Relaxed structures from a DFT study of interstitial H in amorphous In-Ga-Zn oxide (In:Ga:Zn = 2:1:2)

They can include metastable forms and reference structures, such as a clean host or a free molecule. Learned potentials proposed many of the starting structures, and made any amorphous part.

A periodic cell (Ga14HIn28O91Zn28, charge +1), relaxed in r2SCAN:
162
Lattice="12.7405 0 0 0 12.7405 0 0 0 12.7405" pbc="T T T"
O 5.924 7.237 0.101
Ga 8.095 11.682 0.246
Ga 3.271 1.407 0.338
O 2.221 12.589 0.388
O 1.315 9.648 0.6
In 1.614 4.775 0.73
O 11.888 12.069 0.715
O 12.567 3.651 0.8
In 11.06 5.38 0.787
Zn 4.208 7.737 0.975
Ga 8.306 2.524 1.101
O 3.045 3.172 1.096
O 0.299 6.469 1.121
O 9.745 7.17 1.061
O 7.836 0.543 1.209
O 10.114 1.951 1.328
In 7.665 6.483 1.274
In 4.825 4.331 1.44
O 3.365 5.982 1.442
O 9.392 10.915 1.36
O 8.859 4.511 1.524
In 5.894 0.632 1.923
O 6.483 2.74 1.896
In 0.227 10.783 2.04
O 7.587 8.52 2.053
In 10.184 0.063 2.249
In 9.637 8.97 2.168
O 3.831 0.972 2.262
O 11.79 8.996 2.426
O 6.323 5.436 2.5
O 4.476 8.676 2.632
In 12.452 3.18 2.867
O 11.254 4.918 2.923
Zn 0.062 7.263 2.852
O 5.409 11.589 3.042
Zn 3.419 11.974 2.965
O 0.939 1.485 3.085
O 1.542 4.341 3.102
In 2.723 2.494 3.297
Ga 9.528 4.425 3.264
In 6.256 9.445 3.334
Ga 6.64 3.84 3.446
O 1.946 10.809 3.361
O 11.58 11.685 3.429
In 2.927 5.84 3.518
O 4.452 3.735 3.608
Zn 2.929 9.085 3.617
O 8.367 3.098 3.791
O 1.78 7.557 3.755
O 8.865 0.062 3.916
Zn 12.408 0.513 4.229
O 11.192 2.101 4.17
O 9.586 9.157 4.311
Zn 11.536 9.299 4.458
Zn 9.06 11.048 4.612
O 9.335 5.669 4.679
O 12.131 7.288 4.672
O 7.125 10.586 4.897
O 6.112 1.444 4.992
O 6.547 7.952 5.024
O 3.552 12.398 5.01
H 3.352 0.61 5.223
O 6.505 4.328 5.244
In 8.273 1.486 5.253
O 3.725 6.021 5.345
In 5.718 12.116 5.258
Ga 11.017 6.092 5.431
O 2.902 2.157 5.557
In 1.854 11.115 5.586
In 4.838 2.996 5.707
Zn 1.038 7.921 5.652
O 2.967 9.326 5.67
In 8.534 7.93 5.803
O 0.117 9.799 5.755
Zn 11.149 2.839 5.899
In 5.719 6.204 5.902
O 0.369 12.628 5.893
Zn 8.325 4.573 6.038
O 11.788 4.686 6.28
O 9.934 11.337 6.364
O 9.243 2.905 6.517
Zn 6.128 9.281 6.538
O 10.293 7.287 6.656
Zn 2.844 5.407 6.913
O 5.293 10.912 6.937
O 7.504 0.081 6.985
In 1.55 1.311 6.981
O 7.649 6.18 6.963
In 11.841 11.138 7.115
O 12.446 2.373 7.278
O 4.664 4.466 7.252
O 1.895 7.227 7.329
O 4.98 7.681 7.349
Ga 3.244 8.492 7.282
O 7.942 9.348 7.35
Ga 8.421 11.188 7.375
O 2.198 11.906 7.593
Ga 12.674 4.264 7.88
O 6.885 2.768 8.063
O 4.648 0.739 8.196
O 1.74 4.556 8.165
Ga 6.452 0.958 8.308
In 11.122 7.71 8.448
Zn 8.823 2.904 8.46
O 11.953 9.528 8.518
In 4.04 11.402 8.472
Ga 5.667 4.012 8.708
Zn 8.227 6.127 8.819
O 3.345 9.443 8.838
O 12.098 12.319 8.771
O 12.245 6.03 8.874
O 1.695 1.46 9.064
Ga 5.254 7.249 9.129
In 11.679 1.517 9.215
O 8.67 11.132 9.177
O 9.61 1.38 9.32
Zn 1.248 12.255 9.29
O 6.285 5.658 9.445
O 9.11 4.514 9.523
O 9.315 7.606 9.513
Zn 8.093 9.262 9.526
O 12.226 3.536 9.585
In 1.567 6.234 9.551
Zn 3.574 1.404 9.737
O 3.674 6.696 9.9
O 6.232 8.552 9.932
O 4.838 3.032 9.989
O 6.912 0.498 10.068
Ga 8.724 12.715 10.101
Zn 12.701 9.8 10.215
Zn 11.323 5.042 10.404
Zn 3.139 8.505 10.533
O 3.903 11.897 10.545
Zn 1.078 2.823 10.648
O 1.2 8.073 10.649
O 1.034 11.244 10.889
Zn 3.551 4.026 11.156
O 12.399 1.478 11.29
O 1.774 4.802 11.269
Zn 5.584 12.423 11.312
O 2.764 2.131 11.405
Ga 8.757 4.288 11.352
Zn 6.175 5.894 11.447
Zn 5.983 2.577 11.602
In 9.67 7.745 11.65
O 8.32 9.303 11.64
O 11.42 6.552 11.675
O 11.343 9.31 11.689
O 9.343 12.242 11.739
O 10.471 4.043 11.926
O 8.128 5.964 11.854
O 7.835 2.864 12.03
In 6.255 9.136 11.98
In 2.709 10.824 12.135
Zn 0.469 0.011 12.207
O 5.201 4.397 12.166
O 4.017 9.146 12.164
Zn 10.714 10.982 12.339
In 0.162 8.069 12.507
O 5.119 1.121 12.62
Zn 11.307 2.37 12.587
O 6.393 11.158 12.572

A periodic cell (Ga14HIn28O91Zn28, charge +1), relaxed in HSE06:
162
Lattice="12.7405 0 0 0 12.7405 0 0 0 12.7405" pbc="T T T"
O 5.934 7.255 0.099
Ga 3.266 1.41 0.326
Ga 8.082 11.67 0.255
O 2.231 12.587 0.363
O 1.291 9.654 0.591
In 1.619 4.787 0.731
O 11.888 12.036 0.694
O 12.581 3.663 0.811
In 11.066 5.387 0.787
Zn 4.222 7.747 0.98
Ga 8.301 2.513 1.1
O 3.048 3.187 1.081
O 0.308 6.483 1.112
O 9.738 7.171 1.063
O 7.816 0.52 1.216
O 10.095 1.917 1.319
In 7.669 6.479 1.276
In 4.818 4.332 1.447
O 9.374 10.897 1.372
O 8.853 4.492 1.541
O 3.372 5.986 1.456
In 5.876 0.634 1.901
O 6.496 2.722 1.9
In 0.206 10.778 2.039
O 7.595 8.489 2.092
In 10.163 0.049 2.246
O 3.821 0.987 2.238
In 9.629 8.958 2.185
O 6.327 5.421 2.477
O 11.771 9.007 2.456
O 4.479 8.691 2.641
Zn 0.058 7.279 2.849
In 12.484 3.217 2.876
O 11.256 4.925 2.892
Zn 3.403 11.994 2.95
O 5.396 11.614 3.03
O 0.954 1.525 3.088
O 1.569 4.357 3.103
In 2.736 2.504 3.289
Ga 9.548 4.399 3.265
In 6.259 9.428 3.337
O 1.932 10.82 3.347
Ga 6.646 3.838 3.436
O 11.591 11.741 3.394
In 2.918 5.869 3.514
O 4.479 3.693 3.594
Zn 2.92 9.106 3.609
O 1.78 7.571 3.746
O 8.36 3.104 3.823
O 8.89 0.077 3.943
Zn 12.409 0.554 4.22
O 11.225 2.173 4.177
O 9.568 9.153 4.322
Zn 11.515 9.256 4.49
Zn 9.039 11.052 4.631
O 9.369 5.635 4.685
O 12.142 7.273 4.683
O 7.096 10.594 4.871
O 6.557 7.953 5.036
O 3.531 12.413 4.992
O 6.109 1.434 5.055
H 3.337 0.621 5.214
O 6.492 4.34 5.232
In 5.688 12.113 5.231
In 8.256 1.483 5.268
O 3.751 5.97 5.321
Ga 11.018 6.096 5.452
O 2.906 2.156 5.561
Zn 1.048 7.943 5.646
In 1.842 11.129 5.572
In 4.83 3.007 5.691
O 2.94 9.338 5.667
In 8.528 7.942 5.827
O 0.107 9.817 5.752
Zn 11.141 2.859 5.925
In 5.729 6.209 5.894
O 0.373 12.64 5.881
Zn 8.318 4.561 6.013
O 11.783 4.702 6.319
O 9.944 11.308 6.372
O 9.231 2.89 6.527
Zn 6.127 9.3 6.537
O 10.295 7.312 6.653
Zn 2.865 5.424 6.926
O 5.263 10.924 6.905
O 7.533 0.077 7.011
In 1.542 1.311 6.971
O 7.655 6.177 6.957
In 11.845 11.138 7.115
O 4.671 4.449 7.249
O 12.455 2.381 7.29
O 1.912 7.23 7.304
O 4.975 7.678 7.333
Ga 3.244 8.502 7.273
O 7.933 9.364 7.346
Ga 8.442 11.193 7.396
O 2.202 11.911 7.574
Ga 12.686 4.267 7.896
O 6.891 2.76 8.095
O 4.664 0.726 8.213
O 1.74 4.583 8.18
Ga 6.463 0.949 8.311
In 11.121 7.707 8.45
Zn 8.827 2.887 8.477
O 11.943 9.523 8.512
In 4.034 11.41 8.457
Ga 5.668 4.007 8.708
O 12.11 12.336 8.743
Zn 8.228 6.108 8.821
O 3.357 9.451 8.819
O 12.248 6.045 8.894
O 1.706 1.462 9.046
Ga 5.251 7.244 9.11
In 11.688 1.518 9.222
O 8.698 11.119 9.189
O 9.628 1.368 9.34
Zn 1.253 12.258 9.274
O 6.276 5.658 9.443
O 9.11 4.504 9.544
O 9.325 7.591 9.513
Zn 8.102 9.252 9.535
O 12.227 3.536 9.589
In 1.567 6.228 9.57
Zn 3.577 1.427 9.718
O 3.668 6.706 9.875
O 6.225 8.543 9.918
O 4.841 3.044 9.997
O 6.922 0.471 10.062
Ga 8.73 12.704 10.108
Zn 12.696 9.789 10.211
Zn 11.314 5.039 10.406
Zn 3.141 8.51 10.511
O 3.904 11.867 10.533
Zn 1.077 2.818 10.652
O 1.202 8.063 10.651
O 1.039 11.235 10.867
Zn 3.554 4.02 11.177
O 12.4 1.478 11.292
O 1.782 4.814 11.286
Zn 5.578 12.409 11.301
O 2.766 2.135 11.398
Ga 8.762 4.283 11.372
Zn 6.177 5.894 11.454
Zn 5.98 2.583 11.613
O 8.309 9.262 11.636
O 11.41 6.548 11.688
In 9.67 7.733 11.653
O 11.342 9.29 11.685
O 9.325 12.213 11.745
O 10.474 4.047 11.946
O 8.125 5.952 11.87
O 7.835 2.861 12.035
In 6.242 9.13 11.95
In 2.696 10.822 12.124
O 5.203 4.402 12.182
O 4.002 9.152 12.153
Zn 0.462 12.732 12.198
Zn 10.698 10.959 12.342
In 0.165 8.068 12.495
O 5.114 1.114 12.607
Zn 11.316 2.377 12.604
O 6.397 11.133 12.55

A periodic cell (Ga14In28O91Zn28), relaxed in r2SCAN:
161
Lattice="12.7405 0 0 0 12.7405 0 0 0 12.7405" pbc="T T T"
O 5.984 7.24 0.096
Ga 3.256 1.423 0.324
Ga 8.089 11.673 0.264
O 2.212 12.602 0.364
O 1.332 9.616 0.55
In 1.657 4.794 0.676
O 11.892 11.998 0.661
O 12.604 3.657 0.812
In 11.044 5.368 0.773
Zn 4.255 7.732 0.947
O 9.731 7.179 1.043
Ga 8.341 2.527 1.127
O 3.046 3.184 1.064
O 0.373 6.472 1.07
O 7.84 0.507 1.26
O 10.13 1.872 1.272
In 7.715 6.447 1.31
In 4.844 4.291 1.428
O 3.426 5.982 1.389
O 9.389 10.881 1.36
O 9.012 4.401 1.619
O 6.494 2.732 1.836
In 5.867 0.634 1.897
In 0.193 10.686 1.978
O 7.576 8.504 2.09
In 10.165 0.024 2.217
O 3.798 1.01 2.244
In 9.619 8.951 2.198
O 6.357 5.413 2.472
O 11.759 8.939 2.45
O 4.455 8.568 2.681
In 12.577 3.415 2.912
O 11.374 5.198 2.868
Zn 12.682 7.081 2.877
O 5.352 11.572 2.963
Zn 3.356 12.036 3.01
O 1.688 4.394 3.104
O 0.903 1.644 3.215
In 6.219 9.449 3.333
O 1.884 10.805 3.293
In 2.791 2.501 3.406
Ga 6.649 3.825 3.44
Ga 9.76 4.151 3.37
O 11.61 11.707 3.367
In 3 5.97 3.455
Zn 2.85 9.11 3.518
O 4.571 3.678 3.581
O 1.717 7.566 3.687
O 8.285 3.008 3.799
O 8.988 0.071 3.979
O 10.954 2.742 4.016
Zn 12.641 0.353 4.105
O 9.575 9.162 4.345
Zn 11.543 9.255 4.481
Zn 8.992 11.042 4.648
O 9.437 5.493 4.699
O 12.139 7.307 4.752
O 7.036 10.649 4.883
O 6.568 7.969 5.035
O 3.427 12.448 4.961
O 6.074 1.4 5.075
In 5.482 12.11 5.219
In 8.213 1.449 5.284
O 6.517 4.342 5.253
O 3.755 6.008 5.307
Ga 11.032 6.073 5.466
O 2.824 2.55 5.632
Zn 1.088 7.941 5.628
O 2.937 9.251 5.644
In 1.932 11.118 5.58
In 4.864 3.001 5.732
O 0.148 9.833 5.724
In 8.538 7.946 5.849
Zn 11.164 2.864 5.9
In 5.738 6.209 5.909
O 0.381 12.641 5.874
Zn 8.334 4.539 6.024
O 11.883 4.7 6.287
O 9.954 11.293 6.371
O 9.261 2.864 6.525
Zn 6.139 9.327 6.514
O 10.271 7.245 6.693
Zn 2.852 5.317 6.835
In 1.666 1.303 6.876
O 5.255 10.917 6.948
O 7.672 6.178 6.955
O 7.578 0.107 7.057
In 11.881 11.141 7.088
O 12.474 2.339 7.22
O 4.711 4.515 7.265
O 1.931 7.181 7.32
O 5.013 7.689 7.349
Ga 3.266 8.46 7.271
O 7.94 9.381 7.36
Ga 8.461 11.213 7.412
O 2.197 11.891 7.599
Ga 12.736 4.225 7.86
O 6.896 2.77 8.064
O 4.66 0.723 8.219
O 1.788 4.532 8.166
Ga 6.464 0.958 8.317
Zn 8.843 2.882 8.448
In 11.156 7.696 8.457
O 11.986 9.513 8.488
In 4.025 11.384 8.499
Ga 5.705 4.036 8.713
Zn 8.267 6.114 8.801
O 3.344 9.415 8.828
O 12.088 12.292 8.774
O 12.278 6.02 8.881
O 1.713 1.47 8.993
Ga 5.285 7.252 9.127
In 11.706 1.506 9.17
O 8.708 11.133 9.211
Zn 1.247 12.286 9.271
O 9.637 1.389 9.356
O 12.249 3.515 9.549
O 9.126 4.497 9.511
O 6.331 5.674 9.458
In 1.617 6.243 9.487
O 9.333 7.603 9.509
Zn 8.115 9.264 9.527
Zn 3.579 1.456 9.69
O 3.718 6.691 9.915
O 6.251 8.57 9.922
O 4.867 3.045 9.979
O 6.925 0.507 10.083
Ga 8.738 12.727 10.12
Zn 12.734 9.797 10.185
Zn 11.369 5.024 10.393
Zn 3.163 8.498 10.537
Zn 1.101 2.82 10.613
O 1.224 8.065 10.609
O 3.929 11.833 10.567
O 1.061 11.241 10.857
Zn 3.578 4.04 11.137
O 1.796 4.802 11.225
O 12.43 1.476 11.265
Ga 8.796 4.242 11.336
Zn 5.592 12.421 11.305
O 2.782 2.131 11.368
Zn 6.224 5.882 11.462
Zn 6.008 2.572 11.607
In 9.678 7.729 11.646
O 8.345 9.3 11.636
O 11.364 9.282 11.649
O 11.419 6.531 11.671
O 9.337 12.234 11.759
O 10.516 4.012 11.9
O 8.172 5.906 11.891
O 7.866 2.838 12.036
In 6.278 9.134 11.969
In 2.722 10.825 12.132
O 5.227 4.392 12.152
O 4.039 9.136 12.17
Zn 0.461 12.725 12.174
Zn 10.69 10.938 12.292
In 0.189 8.03 12.459
O 5.111 1.116 12.603
Zn 11.363 2.357 12.602
O 6.399 11.149 12.564

A periodic cell (Ga14In28O91Zn28), relaxed in HSE06:
161
Lattice="12.7405 0 0 0 12.7405 0 0 0 12.7405" pbc="T T T"
O 5.985 7.261 0.092
Ga 3.255 1.424 0.315
Ga 8.081 11.668 0.273
O 2.224 12.597 0.341
O 1.314 9.619 0.531
O 11.902 11.966 0.644
In 1.656 4.801 0.677
O 12.608 3.665 0.818
In 11.037 5.367 0.776
O 3.05 3.199 1.037
Zn 4.258 7.742 0.958
Ga 8.351 2.518 1.123
O 0.389 6.479 1.059
O 9.71 7.181 1.05
O 7.825 0.491 1.265
O 10.123 1.832 1.266
In 7.699 6.475 1.304
In 4.837 4.293 1.439
O 3.431 5.983 1.416
O 9.377 10.87 1.37
O 9.031 4.37 1.631
O 6.515 2.719 1.847
In 5.856 0.645 1.881
In 0.185 10.674 1.971
O 7.579 8.499 2.122
In 10.147 0.008 2.225
O 3.787 1.021 2.228
In 9.614 8.946 2.212
O 6.372 5.399 2.443
O 11.746 8.942 2.462
O 4.459 8.62 2.672
O 11.388 5.212 2.848
In 12.584 3.428 2.906
Zn 12.672 7.08 2.875
O 5.363 11.603 2.951
Zn 3.358 12.033 2.99
O 1.697 4.382 3.104
O 0.903 1.666 3.217
In 6.221 9.459 3.332
O 1.874 10.805 3.275
O 11.618 11.732 3.336
In 2.79 2.493 3.405
Ga 6.662 3.828 3.429
Ga 9.772 4.156 3.374
In 2.974 5.964 3.464
Zn 2.841 9.112 3.521
O 4.58 3.646 3.563
O 1.717 7.561 3.685
O 8.286 3.034 3.848
O 9 0.083 4
O 10.974 2.782 4.022
Zn 12.658 0.353 4.097
O 9.565 9.164 4.35
Zn 11.534 9.237 4.492
O 9.46 5.493 4.7
Zn 8.977 11.048 4.666
O 12.146 7.301 4.764
O 7.015 10.66 4.868
O 3.428 12.422 4.936
O 6.576 7.978 5.043
O 6.075 1.399 5.135
O 6.497 4.365 5.235
In 5.468 12.117 5.207
In 8.205 1.45 5.294
O 3.777 5.971 5.287
Ga 11.031 6.085 5.487
O 2.838 2.514 5.622
Zn 1.09 7.955 5.627
O 2.916 9.255 5.645
In 1.932 11.124 5.576
In 4.859 3.019 5.71
O 0.142 9.85 5.723
Zn 11.147 2.89 5.915
In 5.746 6.223 5.899
In 8.533 7.96 5.863
O 0.395 12.644 5.866
Zn 8.324 4.533 5.989
O 11.861 4.717 6.328
O 9.962 11.278 6.381
O 9.247 2.859 6.534
Zn 6.142 9.348 6.512
O 10.271 7.274 6.692
In 1.652 1.308 6.87
Zn 2.873 5.346 6.857
O 7.676 6.179 6.946
O 5.234 10.928 6.929
O 7.603 0.107 7.079
In 11.884 11.136 7.088
O 12.476 2.348 7.222
O 4.715 4.498 7.261
O 1.942 7.182 7.308
O 5.005 7.685 7.337
Ga 3.265 8.467 7.268
O 7.937 9.396 7.355
Ga 8.48 11.218 7.43
O 2.211 11.898 7.584
Ga 0 4.223 7.872
O 6.901 2.767 8.096
O 4.678 0.711 8.24
O 1.782 4.555 8.174
Ga 6.475 0.954 8.322
Zn 8.845 2.87 8.464
In 11.152 7.696 8.459
O 11.977 9.509 8.487
In 4.026 11.389 8.492
Ga 5.703 4.034 8.712
O 12.102 12.311 8.742
Zn 8.267 6.101 8.797
O 3.35 9.422 8.815
O 12.278 6.037 8.904
O 1.723 1.476 8.974
Ga 5.28 7.249 9.111
In 11.71 1.507 9.173
O 8.729 11.122 9.22
Zn 1.253 12.288 9.251
O 9.652 1.376 9.366
O 12.246 3.513 9.55
O 9.122 4.492 9.53
O 6.321 5.675 9.455
In 1.613 6.237 9.503
O 9.341 7.589 9.511
Zn 8.12 9.255 9.534
Zn 3.583 1.487 9.666
O 3.71 6.699 9.89
O 6.241 8.565 9.91
O 4.871 3.058 9.989
O 6.935 0.486 10.08
Ga 8.743 12.718 10.126
Zn 12.733 9.784 10.185
Zn 11.36 5.023 10.396
Zn 3.162 8.498 10.519
Zn 1.098 2.814 10.617
O 1.222 8.052 10.612
O 3.94 11.792 10.56
O 1.068 11.236 10.833
Zn 3.578 4.026 11.167
O 1.801 4.807 11.238
O 12.432 1.472 11.263
Zn 5.588 12.411 11.3
O 2.783 2.127 11.36
Ga 8.798 4.243 11.354
Zn 6.223 5.883 11.468
Zn 6.008 2.58 11.622
In 9.676 7.72 11.65
O 8.329 9.259 11.631
O 11.363 9.263 11.649
O 11.402 6.524 11.695
O 9.323 12.208 11.762
O 10.515 4.013 11.914
O 8.164 5.898 11.909
In 6.259 9.135 11.94
O 7.868 2.839 12.043
In 2.713 10.822 12.117
O 5.229 4.397 12.172
O 4.024 9.138 12.16
Zn 0.46 12.707 12.165
Zn 10.682 10.921 12.298
In 0.189 8.026 12.453
O 6.407 11.129 12.545
O 5.109 1.113 12.598
Zn 11.367 2.358 12.611

A periodic cell (Ga14HIn28O91Zn28, charge +1), relaxed in r2SCAN:
162
Lattice="12.7405 0 0 0 12.7405 0 0 0 12.7405" pbc="T T T"
O 5.975 7.238 0.091
Ga 3.268 1.416 0.329
Ga 8.081 11.685 0.271
O 2.22 12.597 0.385
O 1.349 9.634 0.582
In 1.659 4.808 0.665
O 11.888 12.007 0.678
O 12.612 3.671 0.803
In 11.047 5.384 0.766
Zn 4.253 7.744 0.942
O 9.74 7.185 1.031
Ga 8.34 2.543 1.131
O 3.048 3.178 1.093
O 0.38 6.48 1.073
O 7.838 0.522 1.267
O 10.131 1.893 1.283
In 7.721 6.446 1.298
In 4.853 4.316 1.417
O 3.421 5.987 1.388
O 9.384 10.889 1.361
O 8.996 4.422 1.612
O 6.478 2.756 1.841
In 5.882 0.658 1.933
In 0.203 10.701 2
O 7.588 8.495 2.078
In 10.176 0.032 2.201
In 9.631 8.953 2.186
O 3.807 0.985 2.27
O 6.348 5.435 2.476
O 11.775 8.944 2.45
O 4.458 8.597 2.668
In 12.56 3.423 2.9
O 11.364 5.202 2.859
Zn 12.699 7.082 2.877
Zn 3.408 11.974 2.946
O 5.382 11.575 3.02
O 1.664 4.416 3.128
O 0.896 1.656 3.191
In 2.775 2.545 3.31
In 6.242 9.418 3.338
O 1.913 10.835 3.346
Ga 6.658 3.85 3.431
Ga 9.758 4.168 3.361
O 11.612 11.715 3.378
In 3.007 5.972 3.459
Zn 2.867 9.107 3.546
O 4.537 3.713 3.599
O 1.729 7.574 3.7
O 8.29 3.02 3.769
O 8.995 0.075 3.965
O 10.949 2.747 4.02
Zn 12.619 0.389 4.098
O 9.593 9.148 4.333
Zn 11.548 9.227 4.481
Zn 9.066 11.043 4.622
O 9.43 5.501 4.697
O 12.152 7.289 4.747
O 7.126 10.594 4.87
O 6.087 1.403 4.992
O 6.557 7.956 5.034
O 3.526 12.396 4.993
H 3.344 0.612 5.21
In 8.236 1.475 5.247
O 6.522 4.335 5.248
In 5.689 12.089 5.243
O 3.748 6.025 5.317
Ga 11.024 6.079 5.465
O 2.929 2.163 5.552
Zn 1.083 7.921 5.635
In 1.867 11.097 5.603
In 4.872 2.997 5.708
O 2.928 9.28 5.652
In 8.534 7.952 5.835
O 0.117 9.82 5.752
Zn 11.149 2.884 5.901
In 5.736 6.198 5.906
O 0.38 12.65 5.858
Zn 8.336 4.552 6.032
O 11.862 4.709 6.301
O 9.937 11.314 6.377
O 9.247 2.866 6.52
Zn 6.125 9.275 6.545
O 10.274 7.268 6.68
Zn 2.853 5.393 6.872
O 5.227 10.879 6.894
O 7.491 0.063 6.991
In 1.557 1.322 6.963
O 7.664 6.182 6.954
In 11.844 11.135 7.111
O 12.436 2.358 7.245
O 4.676 4.474 7.247
O 1.924 7.209 7.334
Ga 3.262 8.484 7.279
O 4.994 7.675 7.352
O 7.93 9.366 7.363
Ga 8.432 11.199 7.394
O 2.192 11.907 7.585
Ga 12.711 4.257 7.881
O 6.879 2.756 8.032
O 1.776 4.538 8.148
O 4.649 0.718 8.191
Ga 6.451 0.952 8.309
Zn 8.821 2.884 8.445
In 11.144 7.699 8.454
O 11.959 9.524 8.514
In 4.034 11.396 8.471
Ga 5.683 4.011 8.7
Zn 8.252 6.111 8.805
O 3.347 9.441 8.832
O 12.107 12.326 8.754
O 12.276 6.027 8.885
O 1.708 1.465 9.045
Ga 5.279 7.239 9.13
In 11.674 1.516 9.212
O 8.681 11.138 9.193
O 9.609 1.377 9.336
Zn 1.251 12.267 9.286
O 6.309 5.651 9.444
O 9.108 4.489 9.508
In 1.606 6.243 9.512
O 9.327 7.595 9.507
Zn 8.112 9.259 9.524
O 12.249 3.522 9.568
Zn 3.587 1.403 9.727
O 3.702 6.696 9.907
O 6.248 8.555 9.92
O 4.866 3.014 9.976
O 6.909 0.504 10.072
Ga 8.719 12.719 10.121
Zn 12.73 9.787 10.203
Zn 11.373 5.033 10.409
Zn 3.164 8.505 10.533
O 3.909 11.895 10.542
Zn 1.098 2.812 10.632
O 1.225 8.075 10.626
O 1.052 11.24 10.873
Zn 3.58 4.028 11.117
O 1.801 4.798 11.223
O 12.421 1.474 11.283
Ga 8.789 4.245 11.335
Zn 5.586 12.419 11.316
O 2.784 2.134 11.392
Zn 6.221 5.881 11.454
Zn 6.008 2.567 11.611
In 9.684 7.736 11.64
O 8.348 9.304 11.624
O 11.432 6.543 11.67
O 11.366 9.291 11.671
O 9.327 12.239 11.759
O 10.509 4.022 11.904
O 8.165 5.912 11.881
O 7.862 2.841 12.042
In 6.286 9.13 11.967
O 5.218 4.389 12.141
In 2.725 10.832 12.128
O 4.043 9.153 12.16
Zn 0.461 12.727 12.194
Zn 10.683 10.947 12.302
In 0.193 8.053 12.484
O 5.118 1.113 12.624
Zn 11.358 2.371 12.61
O 6.395 11.148 12.566

A periodic cell (Ga14HIn28O91Zn28, charge +1), relaxed in HSE06:
162
Lattice="12.7405 0 0 0 12.7405 0 0 0 12.7405" pbc="T T T"
O 5.976 7.258 0.087
Ga 3.264 1.419 0.317
Ga 8.073 11.676 0.278
O 2.231 12.594 0.359
O 1.329 9.639 0.566
In 1.658 4.817 0.665
O 11.894 11.975 0.663
O 12.615 3.684 0.812
In 11.039 5.385 0.769
O 9.722 7.186 1.037
Zn 4.258 7.754 0.953
Ga 8.349 2.532 1.128
O 3.046 3.192 1.078
O 0.397 6.49 1.064
O 7.822 0.503 1.27
O 10.122 1.851 1.275
In 7.71 6.463 1.293
In 4.844 4.316 1.43
O 3.426 5.989 1.415
O 9.372 10.875 1.372
O 9.013 4.393 1.625
O 6.497 2.74 1.849
In 5.868 0.664 1.909
In 0.193 10.689 1.994
O 7.593 8.48 2.112
In 10.162 0.013 2.207
O 3.795 0.999 2.248
In 9.625 8.944 2.2
O 6.362 5.417 2.448
O 11.76 8.949 2.465
O 4.461 8.643 2.663
O 11.374 5.221 2.841
In 12.569 3.444 2.9
Zn 12.686 7.083 2.875
Zn 3.402 11.987 2.935
O 5.379 11.611 3.013
O 1.673 4.413 3.135
O 0.897 1.684 3.192
In 2.773 2.545 3.3
In 6.245 9.412 3.342
O 1.906 10.841 3.334
O 11.625 11.741 3.347
Ga 6.671 3.848 3.422
Ga 9.77 4.173 3.366
In 2.98 5.977 3.466
O 4.549 3.676 3.58
Zn 2.861 9.113 3.55
O 1.725 7.578 3.7
O 8.293 3.04 3.814
O 9.012 0.086 3.986
O 10.971 2.79 4.027
Zn 12.638 0.395 4.089
O 9.579 9.147 4.34
Zn 11.535 9.21 4.496
Zn 9.046 11.047 4.641
O 9.451 5.5 4.701
O 12.155 7.285 4.76
O 7.101 10.605 4.849
O 6.565 7.962 5.042
O 3.513 12.406 4.979
O 6.091 1.4 5.057
H 3.335 0.616 5.204
O 6.502 4.354 5.231
In 5.668 12.094 5.221
In 8.23 1.473 5.258
O 3.769 5.984 5.296
Ga 11.021 6.09 5.487
O 2.932 2.16 5.55
Zn 1.081 7.936 5.636
In 1.864 11.105 5.597
In 4.863 3.009 5.685
O 2.916 9.292 5.652
O 0.112 9.837 5.752
O 0.395 12.655 5.848
Zn 11.135 2.91 5.918
In 5.742 6.209 5.895
In 8.529 7.963 5.85
Zn 8.325 4.544 6
O 11.845 4.727 6.34
O 9.947 11.289 6.385
O 9.237 2.859 6.529
Zn 6.124 9.295 6.546
O 10.271 7.292 6.683
Zn 2.874 5.407 6.887
O 7.666 6.181 6.946
O 5.215 10.896 6.873
O 7.525 0.062 7.015
In 1.551 1.322 6.952
In 11.846 11.125 7.115
O 12.447 2.368 7.245
O 4.681 4.453 7.243
O 1.935 7.212 7.315
O 4.989 7.673 7.337
Ga 3.261 8.49 7.272
O 7.924 9.379 7.357
Ga 8.451 11.202 7.411
O 2.204 11.911 7.57
Ga 12.719 4.257 7.893
O 6.888 2.751 8.064
O 4.669 0.708 8.208
O 1.772 4.564 8.161
Ga 6.464 0.945 8.31
Zn 8.827 2.869 8.461
In 11.139 7.695 8.459
O 11.951 9.515 8.513
In 4.035 11.403 8.459
Ga 5.684 4.006 8.698
O 12.123 12.343 8.72
Zn 8.251 6.095 8.803
O 3.358 9.449 8.814
O 12.277 6.041 8.907
O 1.72 1.469 9.024
Ga 5.276 7.235 9.112
In 11.683 1.515 9.213
O 8.709 11.124 9.201
O 9.629 1.363 9.349
Zn 1.258 12.27 9.268
O 6.298 5.652 9.442
O 9.103 4.482 9.526
In 1.604 6.238 9.527
O 9.334 7.58 9.511
Zn 8.119 9.249 9.531
O 12.247 3.518 9.567
Zn 3.593 1.429 9.706
O 3.695 6.705 9.881
O 6.239 8.549 9.907
O 4.872 3.029 9.985
O 6.922 0.478 10.065
Ga 8.727 12.706 10.125
Zn 12.728 9.773 10.203
Zn 11.367 5.029 10.415
Zn 3.163 8.508 10.513
O 3.915 11.864 10.532
Zn 1.099 2.806 10.631
O 1.225 8.063 10.629
O 1.058 11.233 10.851
Zn 3.582 4.021 11.139
O 1.807 4.806 11.236
O 12.423 1.471 11.281
Zn 5.584 12.41 11.306
O 2.786 2.137 11.384
Ga 8.791 4.244 11.351
Zn 6.217 5.881 11.461
Zn 6.006 2.577 11.626
In 9.682 7.726 11.645
O 8.333 9.264 11.622
O 11.416 6.536 11.692
O 11.365 9.271 11.67
O 9.314 12.209 11.761
O 10.508 4.023 11.918
O 8.156 5.901 11.899
In 6.269 9.13 11.938
O 7.864 2.841 12.049
O 4.027 9.158 12.148
In 2.715 10.831 12.113
O 5.217 4.395 12.163
Zn 0.457 12.708 12.185
Zn 10.674 10.926 12.309
In 0.196 8.049 12.477
O 6.402 11.128 12.546
O 5.113 1.11 12.614
Zn 11.364 2.374 12.621
